Relaxed point defects in MgCd2Te3 (Cc)

Each is one defect in a periodic cell, named by the atoms that it adds and removes. Nearby atoms may have rearranged, and its site needn't be the most stable one. Unless it was free, the lattice is the bulk crystal's, which may come from another functional.

One interstitial H atom (Cd16HMg8Te24, charge +1), loosely relaxed in r2SCAN+rVV10:
49
Lattice="-6.6237 -6.8828 7.498 6.6237 -6.8828 -7.498 9.2682 -6.8828 7.4988" pbc="T T T"
Mg 5.288 -8.049 -3.795
Te 4.003 -10.304 -2.83
Te 7.891 -8.08 -2.826
Te 3.963 -5.818 -2.81
Mg 7.974 -12.63 -0.03
Cd 3.981 -10.334 -0.012
Cd 11.899 -10.339 -0.048
Cd 7.981 -8.101 -0.002
Mg 3.938 -5.749 -0.045
Te 2.628 -12.655 0.854
Te 10.558 -12.609 0.937
Te 6.635 -10.395 0.923
Te 2.645 -8.019 0.901
Te 6.55 -5.841 0.934
Te 2.627 -3.521 0.928
Cd -1.541 -10.374 3.634
Cd 2.719 -12.811 3.655
Cd 6.627 -10.354 3.739
Mg 2.709 -7.917 3.658
Cd -1.342 -5.744 3.727
Cd 2.631 -3.485 3.75
Cd 10.606 -17.238 3.798
Mg 6.592 -14.904 3.753
Cd 10.555 -12.633 3.766
Cd 6.597 -5.796 3.793
Te 1.311 -10.339 4.242
Te 5.306 -17.198 4.632
Te 9.217 -14.946 4.646
Te 5.302 -12.653 4.714
Te 9.277 -10.299 4.675
Te 5.252 -8.089 4.701
Te -2.685 -8.045 4.653
Te 1.31 -5.791 4.7
H 1.313 -10.349 5.932
Mg 9.268 -19.556 7.446
Cd 9.239 -14.921 7.473
Mg 5.284 -12.684 7.483
Cd 9.226 -10.333 7.494
Cd -2.7 -8.116 7.47
Cd 5.277 -8.004 7.525
Cd 1.302 -10.354 8.212
Te 7.953 -17.279 8.34
Te 7.896 -12.636 8.408
Te 4.041 -10.383 8.445
Te 7.943 -8.011 8.437
Te 3.992 -14.919 8.451
Te -0.038 -7.958 8.454
Mg 3.963 -14.933 11.224
Te 2.653 -12.68 12.172

One interstitial H atom (Cd32HMg16Te48, charge -1), relaxed in r2SCAN+rVV10:
97
Lattice="-15.8919 0 -0.0008 -7.946 13.7657 -0.0004 5.3015 0 -14.9964" pbc="T T T"
Mg -2.639 1.15 -14.954
Mg -10.526 1.159 -14.967
Cd -6.573 3.442 -14.958
Cd -2.615 5.726 -14.953
Mg -6.596 8.027 -14.995
Cd -2.603 10.339 -14.995
Cd -14.514 12.645 -14.972
Cd -6.581 12.611 -14.971
Te 0.007 1.156 -14.065
Te -11.868 3.426 -14.074
Te -3.971 8.046 -14.06
Te -11.886 8.078 -14.147
Te -15.831 10.297 -14.065
Te -7.922 10.287 -14.074
Te -7.918 1.158 -13.972
Te -3.925 3.412 -13.97
Te -7.899 5.77 -14.018
Te 0.06 5.775 -14.033
Te -11.873 12.661 -13.963
Te -3.915 12.664 -14.039
Cd -11.879 3.434 -11.252
Mg 0.04 5.748 -11.254
Cd -11.845 8.03 -11.333
Cd -7.926 10.305 -11.254
Mg -3.962 12.632 -11.27
Cd 0.041 1.157 -11.236
Mg -7.91 5.732 -11.236
Cd -3.932 8.034 -11.236
Cd -15.862 10.321 -11.235
Mg -11.937 12.718 -11.168
Cd -7.752 1.143 -11.131
Cd -4.005 3.308 -11.13
Te -13.168 10.339 -10.393
Te -17.232 12.634 -10.389
Te 2.694 1.124 -10.271
Te -9.21 3.457 -10.325
Te -1.28 3.485 -10.331
Te -13.221 5.749 -10.343
Te -5.283 5.722 -10.331
Te -9.224 7.985 -10.273
Te -1.274 7.997 -10.27
Te -5.257 10.36 -10.311
Te -9.268 12.617 -10.332
Te -5.232 1.102 -9.918
Cd -13.206 10.185 -7.583
Cd -17.338 12.559 -7.576
Mg -13.227 1.136 -7.489
Cd -9.272 3.455 -7.51
Cd -1.266 3.483 -7.518
Cd -13.202 5.72 -7.512
Cd -5.258 5.749 -7.517
Mg -17.207 8.018 -7.49
Mg -9.268 8.014 -7.49
Cd -5.315 10.304 -7.479
Cd -9.214 12.599 -7.511
Mg -5.325 1.041 -6.77
Te -14.68 12.404 -6.743
Te -10.604 1.143 -6.566
Te -2.54 1.159 -6.58
Te -14.51 3.406 -6.557
Te -6.633 3.493 -6.566
Te -6.652 8.015 -6.551
Te -10.564 10.283 -6.575
Te -10.568 5.767 -6.508
Te -2.616 5.759 -6.522
Te -14.594 7.971 -6.546
Te -18.556 10.244 -6.532
Te -6.572 12.647 -6.51
H -5.416 0.923 -4.9
Mg -14.216 13.209 -4.121
Cd -2.639 1.107 -3.767
Cd -10.596 1.131 -3.734
Cd -6.64 3.431 -3.747
Cd -14.548 3.474 -3.721
Mg -10.573 5.744 -3.723
Mg -2.634 5.734 -3.734
Cd -6.55 8.039 -3.722
Cd -14.6 8.193 -3.709
Cd -18.375 10.35 -3.695
Cd -10.554 10.255 -3.743
Mg -6.613 12.67 -3.723
Te -15.701 10.65 -2.923
Te -11.878 3.484 -2.791
Te -3.944 3.461 -2.838
Te -15.889 5.802 -2.846
Te -7.947 5.77 -2.778
Te -11.918 7.98 -2.776
Te -3.884 8.033 -2.792
Te -7.886 10.368 -2.822
Te -19.877 12.594 -2.805
Te -11.849 12.559 -2.78
Te -7.974 1.16 -2.718
Te 0.043 1.157 -2.742
Cd -15.865 10.404 -0.129
Cd -3.945 3.449 -0.024
Cd -15.846 5.747 -0.025
Mg -19.833 8.03 -0.016

One interstitial H atom (Cd32HMg16Te48, atomic moments summing to 0.5 μB), loosely relaxed in r2SCAN+rVV10:
97
Lattice="-15.8919 0 -0.0008 -7.946 13.7657 -0.0004 5.3015 0 -14.9964" pbc="T T T"
Mg -2.656 1.133 -14.968
Cd -6.622 3.449 -14.99
Cd -2.642 5.744 -14.963
Mg -14.564 8.011 -14.993
Cd -10.586 10.331 -14.989
Cd -2.638 10.334 -14.987
Cd -6.602 12.628 -14.993
Te -7.941 1.094 -14.168
Te -11.929 3.409 -14.167
Te -0.027 1.15 -14.064
Te -3.957 3.411 -14.053
Te -7.897 5.824 -14.138
Te -11.938 8.025 -14.076
Te -3.996 8.047 -14.052
Te -7.925 10.316 -14.052
Te 0.016 5.768 -14.013
Te -15.871 10.268 -14.046
Te -11.895 12.638 -14.012
Te -3.944 12.659 -14.035
Cd -12.024 3.426 -11.354
Mg -7.887 5.839 -11.368
Cd -7.872 1.034 -11.349
Cd -11.899 8.028 -11.256
Mg -3.966 12.626 -11.261
Cd 0.018 1.147 -11.239
Cd -3.973 3.431 -11.234
Mg 0.009 5.736 -11.236
Cd -3.968 8.018 -11.223
Cd -15.896 10.306 -11.223
Cd -7.947 10.315 -11.226
Mg -11.925 12.627 -11.233
Te -9.233 3.471 -10.979
Te -5.28 1.118 -10.259
Te 2.678 1.113 -10.279
Te -1.302 3.47 -10.315
Te -13.254 5.729 -10.316
Te -5.33 5.721 -10.295
Te -9.25 7.99 -10.268
Te -1.307 7.984 -10.278
Te -13.22 10.349 -10.318
Te -5.271 10.361 -10.32
Te -17.244 12.613 -10.304
Te -9.298 12.622 -10.324
H -9.265 3.462 -9.011
Mg -13.23 1.148 -7.498
Mg -5.304 1.139 -7.475
Cd -1.322 3.452 -7.493
Cd -13.215 5.722 -7.487
Cd -5.293 5.734 -7.463
Mg -17.204 8.014 -7.504
Mg -9.261 8.018 -7.485
Cd -13.233 10.333 -7.493
Cd -5.286 10.334 -7.495
Cd -17.193 12.624 -7.471
Cd -9.247 12.627 -7.5
Cd -9.267 3.45 -7.172
Te -2.671 1.151 -6.577
Te -14.544 3.407 -6.573
Te -14.583 8.028 -6.585
Te -6.642 8.038 -6.557
Te -18.508 10.28 -6.584
Te -10.562 10.301 -6.583
Te -10.648 1.094 -6.483
Te -6.541 3.406 -6.476
Te -2.623 5.769 -6.535
Te -14.54 12.646 -6.512
Te -6.592 12.656 -6.541
Te -10.599 5.83 -6.441
Cd -2.634 1.146 -3.755
Cd -14.556 3.431 -3.752
Mg -2.643 5.747 -3.76
Cd -14.554 8.036 -3.764
Cd -18.523 10.283 -3.767
Cd -10.578 10.34 -3.766
Mg -6.623 12.619 -3.766
Cd -10.6 1.11 -3.671
Cd -6.614 3.431 -3.66
Mg -10.609 5.771 -3.683
Cd -6.61 8.028 -3.731
Mg -14.569 12.627 -3.733
Te -15.909 5.737 -2.85
Te 0.026 1.111 -2.807
Te -11.896 3.47 -2.816
Te -3.932 3.477 -2.828
Te -7.975 5.742 -2.788
Te -11.905 8.047 -2.793
Te -3.953 7.985 -2.773
Te -15.868 10.354 -2.815
Te -7.922 10.357 -2.813
Te -19.899 12.557 -2.835
Te -11.943 12.626 -2.82
Te -7.931 1.105 -2.745
Mg -15.887 1.135 -0.031
Cd -4.017 3.454 -0.02
Cd -15.876 5.738 -0.025
Mg -11.898 8.09 -0.034
Cd -19.83 12.549 -0.027

One interstitial Ag atom (AgCd16Mg8Te24, charge -1), loosely relaxed in r2SCAN+rVV10:
49
Lattice="-6.6237 -6.8828 7.498 6.6237 -6.8828 -7.498 9.2682 -6.8828 7.4988" pbc="T T T"
Mg 5.482 -8.074 -3.742
Te 8.124 -8.399 -2.994
Te 3.984 -10.242 -2.852
Te 4.114 -5.82 -2.807
Cd 7.999 -8.108 -0.204
Mg 0.052 -12.623 0.027
Cd 3.927 -10.312 -0.029
Mg 3.94 -5.652 -0.024
Mg 7.832 -12.636 0.103
Te 2.524 -3.365 0.695
Te 6.734 -5.791 0.836
Te 10.506 -12.591 0.932
Te 6.585 -10.308 0.939
Te 2.581 -8.018 0.864
Te 2.65 -12.603 0.973
Ag 4.435 -6.207 2.571
Cd 3.009 -4.146 3.474
Cd 10.725 -12.616 3.749
Mg 2.633 -7.842 3.747
Cd -1.452 -5.732 3.727
Cd 10.592 -17.172 3.764
Mg 6.644 -14.864 3.779
Cd 2.553 -12.766 3.827
Cd 6.56 -10.354 3.756
Cd -1.224 -10.346 3.817
Cd 6.79 -5.631 3.888
Te 9.274 -14.862 4.641
Te 1.455 -10.271 4.639
Te 9.254 -10.342 4.581
Te -2.699 -8.083 4.612
Te 5.259 -12.658 4.712
Te 5.339 -8.049 4.783
Te 5.487 -17.081 4.859
Te 1.085 -5.816 4.875
Cd 9.137 -10.237 7.388
Cd -2.674 -7.986 7.439
Cd 9.184 -14.93 7.46
Mg 5.294 -12.636 7.481
Cd 1.333 -10.288 7.452
Cd 5.328 -17.177 7.64
Cd 5.256 -8.018 7.611
Te 7.904 -12.586 8.392
Te 3.981 -10.378 8.449
Te 8.005 -17.265 8.489
Te 3.966 -14.862 8.47
Te -0.041 -8.059 8.506
Te 7.93 -7.944 8.48
Mg 3.958 -14.966 11.223
Te 2.803 -12.664 12.256

One interstitial Ag atom (AgCd32Mg16Te48, charge +1), relaxed in r2SCAN+rVV10:
97
Lattice="-15.8919 0 -0.0008 -7.946 13.7657 -0.0004 5.3015 0 -14.9964" pbc="T T T"
Mg -2.641 1.13 -14.992
Cd 1.334 3.438 -14.98
Cd -6.63 3.451 -14.993
Cd -10.582 5.735 -14.994
Cd -10.589 10.334 -14.99
Cd -2.637 10.349 -14.982
Cd -14.553 12.616 -14.989
Cd -6.607 12.619 -14.99
Cd -2.633 5.735 -14.843
Te -7.97 1.148 -14.075
Te -0.024 1.148 -14.069
Te -11.89 3.41 -14.07
Te -3.961 3.395 -14.066
Te -11.941 8.033 -14.076
Te -4.007 8.05 -14.073
Te -15.868 10.295 -14.065
Te -7.922 10.295 -14.071
Te -7.924 5.77 -14.038
Te 0.044 5.771 -14.029
Te -11.897 12.649 -14.034
Te -3.951 12.658 -14.034
Cd -7.938 1.137 -11.255
Cd -11.917 3.416 -11.252
Mg -7.95 5.748 -11.267
Mg 0.001 5.742 -11.25
Cd -11.906 8.044 -11.256
Cd -7.954 10.321 -11.253
Mg -11.915 12.619 -11.261
Mg -3.969 12.63 -11.262
Cd 0.012 1.145 -11.246
Cd -3.961 3.426 -11.241
Cd -3.95 8.028 -11.246
Cd -15.888 10.316 -11.245
Te -5.279 1.112 -10.298
Te 2.669 1.109 -10.283
Te -9.243 3.474 -10.338
Te -1.298 3.474 -10.322
Te -13.258 5.732 -10.347
Te -5.326 5.73 -10.342
Te -9.249 7.997 -10.292
Te -1.3 7.995 -10.285
Te -13.222 10.358 -10.321
Te -5.278 10.353 -10.343
Te -17.245 12.614 -10.323
Te -9.298 12.618 -10.323
Mg -5.239 1.046 -7.542
Mg -13.246 1.14 -7.515
Cd -9.295 3.393 -7.538
Cd -1.322 3.452 -7.505
Cd -13.364 5.729 -7.549
Cd -5.239 5.736 -7.537
Mg -17.212 8.02 -7.515
Mg -9.29 8.069 -7.533
Cd -13.24 10.337 -7.507
Cd -5.214 10.458 -7.548
Cd -17.201 12.614 -7.508
Cd -9.262 12.618 -7.508
Te -10.63 1.131 -6.561
Te -2.658 1.151 -6.564
Te -14.552 3.396 -6.557
Te -6.569 3.351 -6.584
Te -10.62 5.773 -6.554
Te -14.595 8.045 -6.563
Te -6.622 8.09 -6.597
Te -18.496 10.287 -6.554
Te -10.581 10.308 -6.562
Te -2.618 5.768 -6.524
Te -14.553 12.642 -6.527
Te -6.611 12.662 -6.522
Ag -7.894 5.698 -5.637
Cd -10.597 1.139 -3.736
Cd -2.634 1.139 -3.738
Cd -14.572 3.431 -3.73
Cd -6.591 3.379 -3.692
Mg -10.634 5.746 -3.73
Mg -2.642 5.744 -3.747
Cd -14.563 8.031 -3.735
Cd -6.596 8.079 -3.709
Cd -18.538 10.318 -3.729
Cd -10.607 10.326 -3.741
Mg -14.567 12.616 -3.75
Mg -6.62 12.629 -3.743
Te -7.942 1.098 -2.776
Te 0.019 1.113 -2.779
Te -11.901 3.468 -2.821
Te -3.933 3.474 -2.811
Te -15.918 5.734 -2.823
Te -7.979 5.731 -2.762
Te -11.904 8.007 -2.783
Te -3.948 7.993 -2.78
Te -15.872 10.355 -2.817
Te -7.943 10.369 -2.812
Te -19.895 12.611 -2.818
Te -11.952 12.622 -2.819
Mg -15.892 1.142 -0.004
Mg -19.862 8.036 0
Mg -11.932 8.025 -0.006

One interstitial C atom (CCd16Mg8Te24, charge +2), loosely relaxed in r2SCAN+rVV10:
49
Lattice="-6.6237 -6.8828 7.498 6.6237 -6.8828 -7.498 9.2682 -6.8828 7.4988" pbc="T T T"
Mg 5.364 -8.046 -3.753
Cd 9.202 -10.428 -3.377
Te 4.124 -5.679 -2.974
Te 7.964 -7.991 -2.822
Te 3.962 -10.217 -2.738
Mg 4.337 -5.715 -0.28
Cd 11.934 -10.331 0.048
Cd 7.995 -8.02 -0.006
Cd 4.039 -10.407 0.11
Te 2.52 -7.914 0.219
Mg 7.945 -12.616 0.296
Te 2.58 -12.606 1.024
Te 10.622 -12.623 0.966
Te 6.654 -10.276 1.043
Te 2.361 -4.59 1.395
C 2.638 -6.613 1.837
Cd -1.13 -10.233 3.715
Cd 6.662 -5.684 3.735
Cd 10.591 -17.179 3.75
Mg 6.488 -14.908 3.774
Cd 10.668 -12.608 3.773
Mg 2.76 -7.603 3.771
Cd 2.693 -12.532 3.872
Cd 6.626 -10.286 3.858
Cd -1.408 -5.699 3.89
Te 9.163 -14.874 4.516
Te 1.52 -10.058 4.537
Te -2.721 -8.093 4.638
Te 5.297 -17.198 4.724
Te 9.342 -10.304 4.687
Te 5.334 -7.951 4.7
Te 5.342 -12.612 4.771
Te 1.149 -5.762 5.05
Cd 8.818 -14.882 7.26
Cd 1.458 -10.225 7.346
Cd -2.356 -7.499 7.285
Mg 9.293 -19.514 7.424
Cd 8.977 -10.423 7.411
Mg 5.19 -12.616 7.528
Cd 5.394 -7.993 7.521
Te 8.006 -17.262 8.405
Te 0.147 -12.521 8.393
Te 4.043 -10.283 8.435
Te 4 -14.913 8.483
Te 7.794 -12.658 8.547
Te 0.014 -8.078 8.518
Te 8.072 -8.016 8.47
Mg 3.918 -14.875 11.24
Te 2.688 -12.606 12.182

One interstitial C atom (CCd16Mg8Te24, charge +4), relaxed in r2SCAN+rVV10:
49
Lattice="-6.6237 -6.8828 7.498 6.6237 -6.8828 -7.498 9.2682 -6.8828 7.4988" pbc="T T T"
Mg 5.246 -8.078 -3.758
Cd 8.835 -10.163 -3.537
Te 3.944 -5.77 -3.015
Te 4 -10.314 -2.806
Te 7.828 -7.743 -2.741
Mg 3.853 -5.955 -0.342
Mg 7.933 -12.486 -0.069
Cd 8.148 -8.528 -0.117
Mg 0 -12.665 0.027
Cd 3.845 -10.342 -0.026
Cd 11.944 -10.331 0.718
Te 10.535 -12.663 0.839
Te 2.592 -12.651 0.972
Te 6.497 -10.376 0.987
Te 2.647 -8.002 0.958
Te 3.165 -3.541 1.138
Te 6.283 -5.362 1.151
C 4.899 -4.135 2.105
Mg 6.694 -14.814 3.642
Cd 10.655 -17.167 3.711
Cd 10.514 -12.736 3.67
Cd 2.793 -12.483 3.748
Cd -1.257 -10.347 3.719
Mg 2.67 -7.977 3.713
Cd 6.694 -10.383 3.797
Cd -1.394 -5.776 3.83
Cd 6.875 -6.069 4.041
Te 5.204 -17.366 4.096
Te 9.214 -14.988 4.669
Te 5.372 -12.695 4.731
Te 1.368 -10.252 4.653
Te 9.369 -10.349 4.652
Te -2.669 -8.126 4.682
Te 5.247 -8.144 4.72
Te 1.301 -5.765 4.672
Cd 8.655 -10.38 7.297
Cd 1.452 -10.078 7.411
Cd -2.46 -7.783 7.422
Cd 9.297 -14.898 7.456
Mg 5.34 -12.671 7.473
Cd 5.299 -8.096 7.55
Te 8.037 -17.23 8.392
Te 4.003 -10.443 8.422
Te 0.119 -7.876 8.416
Te 3.952 -14.827 8.527
Te 7.91 -12.711 8.506
Te 7.965 -8.01 8.478
Mg 3.98 -14.903 11.33
Te 2.834 -12.602 12.279

One interstitial C atom (CCd16Mg8Te24, charge -2), loosely relaxed in r2SCAN+rVV10:
49
Lattice="-6.6237 -6.8828 7.498 6.6237 -6.8828 -7.498 9.2682 -6.8828 7.4988" pbc="T T T"
Mg 5.861 -7.993 -4.458
Te 4.227 -10.059 -3.058
Te 4.218 -5.936 -2.919
Te 8.147 -8.041 -2.822
Cd 4.191 -10.087 -0.223
Mg 4.164 -5.793 -0.155
Mg 7.873 -12.786 0.017
Cd 8.158 -8.057 -0.002
Cd 12.113 -10.489 0.08
Mg 0.268 -12.718 0.272
Cd 0.006 -3.193 0.373
Te 13.81 -14.124 0.654
Te 2.692 -7.936 0.832
Te 10.492 -12.676 0.903
Te 6.786 -10.363 0.875
Te 2.959 -12.33 0.964
Te 6.706 -5.843 0.971
Te 2.888 -3.665 0.998
C 0.062 -1.068 1.024
Mg 6.704 -14.957 3.63
Mg 2.591 -8.06 3.599
Cd 6.795 -10.412 3.713
Cd 10.738 -17.226 3.815
Cd 10.758 -12.613 3.756
Cd 2.781 -12.548 3.775
Cd 6.781 -5.8 3.842
Cd 2.788 -3.54 3.8
Cd -1.383 -10.287 3.867
Cd -1.4 -5.765 3.869
Te 5.239 -8.132 4.417
Te 9.312 -14.914 4.642
Te 5.469 -17.232 4.74
Te 5.452 -12.689 4.738
Te 1.357 -10.282 4.735
Te 1.349 -5.829 4.715
Te 9.391 -10.336 4.826
Te -2.724 -8.03 4.933
Cd 4.854 -8.314 7.19
Cd 9.263 -14.802 7.471
Mg 5.364 -12.674 7.51
Cd -4.381 -8.014 7.476
Cd 1.146 -10.24 7.595
Te -0.255 -8.005 8.416
Te 8.149 -17.158 8.521
Te 4.167 -14.983 8.493
Te 7.943 -12.511 8.498
Te 3.845 -10.548 8.469
Mg 4.027 -14.946 11.274
Te 2.812 -12.653 12.345

One interstitial C atom (CCd16Mg8Te24, charge -1, atomic moments summing to 0.5 μB), loosely relaxed in r2SCAN+rVV10:
49
Lattice="-6.6237 -6.8828 7.498 6.6237 -6.8828 -7.498 9.2682 -6.8828 7.4988" pbc="T T T"
Mg 5.425 -7.944 -3.912
Te 4.079 -10.154 -2.919
Te 4.022 -5.769 -2.851
Te 7.907 -8.132 -2.641
Cd 3.732 -10.539 -0.087
Mg 3.981 -5.864 -0.08
Mg 7.957 -12.595 0.001
Cd 0.005 -3.29 0.032
Cd 0.054 -7.981 0.06
C 2.08 -11.863 0.178
Cd 7.812 -8.186 0.164
Te 10.56 -12.581 0.926
Te 6.584 -5.74 0.868
Te 2.686 -3.656 0.898
Te 6.439 -10.495 0.964
Te 2.707 -8.041 0.961
Te 2.379 -13.515 1.445
Mg 2.658 -8.049 3.709
Cd 6.562 -5.711 3.687
Cd 2.615 -3.474 3.721
Mg 6.688 -14.936 3.762
Cd 10.603 -12.608 3.756
Cd -1.334 -10.283 3.775
Cd 6.637 -10.32 3.772
Cd -1.31 -5.664 3.798
Cd 2.819 -12.718 4.063
Te 1.38 -10.343 4.636
Te 5.289 -17.152 4.672
Te 9.298 -14.922 4.709
Te 9.315 -10.266 4.682
Te 5.265 -8.022 4.659
Te 1.363 -5.811 4.731
Te -2.637 -7.972 4.777
Te 5.494 -12.674 4.852
Mg 9.344 -19.15 7.292
Cd 5.209 -17.119 7.511
Cd 1.418 -10.384 7.452
Cd 5.331 -7.992 7.497
Mg 5.369 -12.648 7.609
Cd -2.432 -8.239 7.603
Te 7.99 -7.775 8.307
Te 4.058 -10.349 8.403
Te 7.851 -17.107 8.45
Te 3.904 -14.838 8.509
Te 7.991 -12.539 8.469
Te 0.205 -8.051 8.486
Cd 4.048 -10.325 11.24
Mg 4.016 -14.878 11.291
Te 2.608 -12.615 12.043

One interstitial C atom (CCd16Mg8Te24, charge +1, atomic moments summing to 0.6 μB), loosely relaxed in r2SCAN+rVV10:
49
Lattice="-6.6237 -6.8828 7.498 6.6237 -6.8828 -7.498 9.2682 -6.8828 7.4988" pbc="T T T"
Cd 9.274 -10.222 -3.652
Mg 5.338 -7.915 -3.678
Te 4.061 -10.281 -2.902
Te 7.954 -7.903 -2.779
Te 4.039 -5.737 -2.54
Cd 4.347 -10.821 -0.181
Mg 0.032 -12.628 0.005
Cd 8.003 -7.915 0.028
Cd 0.03 -3.362 0.032
Mg 8.016 -12.587 0.067
Cd 11.847 -10.336 0.055
Te 2.374 -8.404 0.108
Mg 4.087 -5.7 0.324
Te 2.631 -12.628 1.013
Te 6.767 -10.277 1.008
Te 2.658 -3.435 1.025
Te 10.595 -12.63 1.054
C 3.113 -7.275 1.53
Mg 2.79 -7.727 3.632
Mg 6.59 -14.887 3.714
Cd 10.601 -17.204 3.77
Cd -1.26 -5.78 3.779
Cd 6.696 -5.66 3.794
Cd 2.691 -12.468 3.866
Cd 10.691 -12.542 3.891
Cd -1.278 -10.34 3.919
Cd 6.627 -10.293 3.854
Te 9.222 -14.879 4.635
Te 1.448 -10.052 4.58
Te 5.334 -17.136 4.737
Te 9.314 -10.236 4.724
Te -2.661 -8.018 4.718
Te 5.338 -7.951 4.707
Te 5.355 -12.625 4.756
Te 1.36 -5.661 4.787
Cd 8.579 -14.997 7.368
Cd 1.402 -10.172 7.409
Mg 5.296 -12.563 7.531
Cd -2.637 -8.047 7.536
Cd 5.351 -7.977 7.531
Te 4.024 -10.289 8.448
Te 4.034 -14.842 8.486
Te 0.128 -12.471 8.469
Te 7.929 -12.547 8.46
Te 7.988 -7.959 8.537
Te 0.022 -7.939 8.451
Te 7.877 -17.37 8.565
Mg 4.004 -14.878 11.255
Te 2.723 -12.625 12.251

One interstitial C atom (CCd16Mg8Te24, charge +3, atomic moments summing to 0.5 μB), loosely relaxed in r2SCAN+rVV10:
49
Lattice="-6.6237 -6.8828 7.498 6.6237 -6.8828 -7.498 9.2682 -6.8828 7.4988" pbc="T T T"
Mg 5.248 -8.061 -3.747
Cd 8.872 -10.203 -3.57
Te 3.957 -5.757 -2.964
Te 3.998 -10.307 -2.814
Te 7.841 -7.774 -2.759
Mg 3.879 -5.929 -0.268
Cd 8.124 -8.489 -0.115
Mg 0.03 -12.655 0.016
Mg 7.921 -12.525 -0.048
Cd 3.861 -10.341 -0.023
Cd 11.94 -10.325 0.677
Te 10.539 -12.662 0.852
Te 2.623 -12.653 0.952
Te 6.514 -10.379 0.991
Te 2.648 -8.013 0.957
Te 6.325 -5.332 1.125
Te 3.13 -3.521 1.125
C 4.897 -4.12 2.104
Mg 6.658 -14.888 3.654
Cd 10.539 -12.732 3.687
Cd 2.775 -12.478 3.737
Cd -1.251 -10.331 3.738
Mg 2.677 -7.974 3.714
Cd 6.679 -10.393 3.807
Cd -1.38 -5.77 3.827
Cd 6.823 -6.019 3.988
Te 5.211 -17.327 4.116
Te 9.368 -10.338 4.645
Te 9.212 -14.977 4.662
Te 5.369 -12.709 4.719
Te 1.381 -10.237 4.659
Te -2.67 -8.103 4.675
Te 5.259 -8.144 4.715
Te 1.295 -5.781 4.696
Cd 8.694 -10.375 7.307
Cd 1.399 -10.156 7.444
Cd 9.301 -14.903 7.451
Mg 5.334 -12.636 7.465
Cd 5.321 -8.083 7.536
Cd -2.518 -7.912 7.458
Te 8.035 -17.236 8.399
Te 4.008 -10.406 8.413
Te 0.097 -7.896 8.419
Te 3.954 -14.814 8.51
Te 7.909 -12.708 8.493
Te 7.986 -7.999 8.48
Cd 4.017 -10.292 11.205
Mg 3.986 -14.893 11.317
Te 2.798 -12.61 12.262

One interstitial C atom (CCd32Mg16Te48, atomic moments summing to 1 μB), loosely relaxed in r2SCAN+rVV10:
97
Lattice="-15.8919 0 -0.0008 -7.946 13.7657 -0.0004 5.3015 0 -14.9964" pbc="T T T"
Mg -10.551 1.161 -14.974
Cd -6.607 3.459 -14.991
Cd -2.642 5.744 -14.956
Cd -14.544 12.645 -14.992
Cd -6.615 12.638 -14.982
Mg -2.672 1.183 -14.936
Te -11.899 8.061 -14.235
Te -0.029 1.169 -14.063
Te -11.892 3.423 -14.092
Te -4.01 8.054 -14.073
Te -15.862 10.299 -14.106
Te -7.939 10.31 -14.088
Te -3.947 12.666 -14.086
Te -7.937 1.168 -14.023
Te -3.967 3.439 -13.989
Te -7.922 5.78 -14.035
Te 0.035 5.779 -14.045
Te -11.898 12.67 -14.01
Cd -11.845 7.954 -11.44
Cd -11.925 3.417 -11.269
Mg -7.943 5.745 -11.258
Mg 0.006 5.733 -11.271
Cd -3.971 8.036 -11.253
Cd -15.895 10.298 -11.28
Cd -7.97 10.307 -11.265
Mg -4.044 12.614 -11.335
Cd -7.859 1.153 -11.183
Cd 0.01 1.169 -11.242
Cd -4.015 3.37 -11.16
Mg -11.947 12.652 -11.216
Te -13.176 10.262 -10.497
Te -17.309 12.618 -10.479
Te -13.254 5.736 -10.372
Te 2.667 1.106 -10.29
Te -9.25 3.473 -10.34
Te -1.312 3.485 -10.321
Te -5.327 5.738 -10.333
Te -9.26 7.99 -10.299
Te -1.306 7.992 -10.309
Te -5.306 10.352 -10.331
Te -9.304 12.624 -10.345
Te -5.272 1.086 -10.066
Cd -13.056 9.962 -7.709
Cd -17.632 12.624 -7.686
Mg -13.25 1.133 -7.511
Cd -9.243 3.484 -7.531
Cd -1.312 3.492 -7.498
Cd -13.204 5.674 -7.544
Cd -5.272 5.776 -7.518
Mg -17.222 8.041 -7.54
Mg -9.296 8.021 -7.514
Cd -5.392 10.302 -7.506
Cd -9.253 12.653 -7.533
Mg -5.293 1.161 -7.177
Te -14.819 12.192 -7.239
Te -10.633 1.21 -6.553
Te -14.539 3.393 -6.585
Te -14.606 7.932 -6.587
Te -6.695 8.015 -6.562
Te -18.616 10.247 -6.579
Te -10.544 10.31 -6.567
Te -2.596 1.185 -6.54
Te -6.613 3.503 -6.54
Te -10.579 5.774 -6.53
Te -2.627 5.799 -6.542
Te -6.609 12.656 -6.534
C -14.073 13.472 -5.82
Cd -14.535 3.486 -3.763
Mg -2.642 5.756 -3.764
Cd -14.553 8.125 -3.755
Mg -6.627 12.657 -3.754
Mg -14.431 12.915 -3.817
Cd -10.581 1.152 -3.709
Cd -2.566 1.157 -3.72
Cd -6.631 3.489 -3.721
Mg -10.573 5.764 -3.75
Cd -6.576 8.067 -3.735
Cd -10.6 10.314 -3.729
Cd -18.472 10.369 -3.749
Te -15.773 10.544 -2.952
Te -15.899 5.788 -2.872
Te 0.085 1.166 -2.753
Te -11.879 3.504 -2.812
Te -3.94 3.484 -2.839
Te -7.963 5.795 -2.783
Te -11.905 8.004 -2.785
Te -3.911 8.04 -2.817
Te -7.922 10.382 -2.837
Te -19.896 12.626 -2.822
Te -11.871 12.639 -2.784
Te -7.955 1.215 -2.697
Cd -15.852 5.719 -0.056
Cd -15.872 10.418 -0.119
Cd -3.975 3.452 -0.018
Mg -19.865 8.029 -0.042
Mg -11.931 8.038 -0.004
Cd -7.94 10.334 -0.017
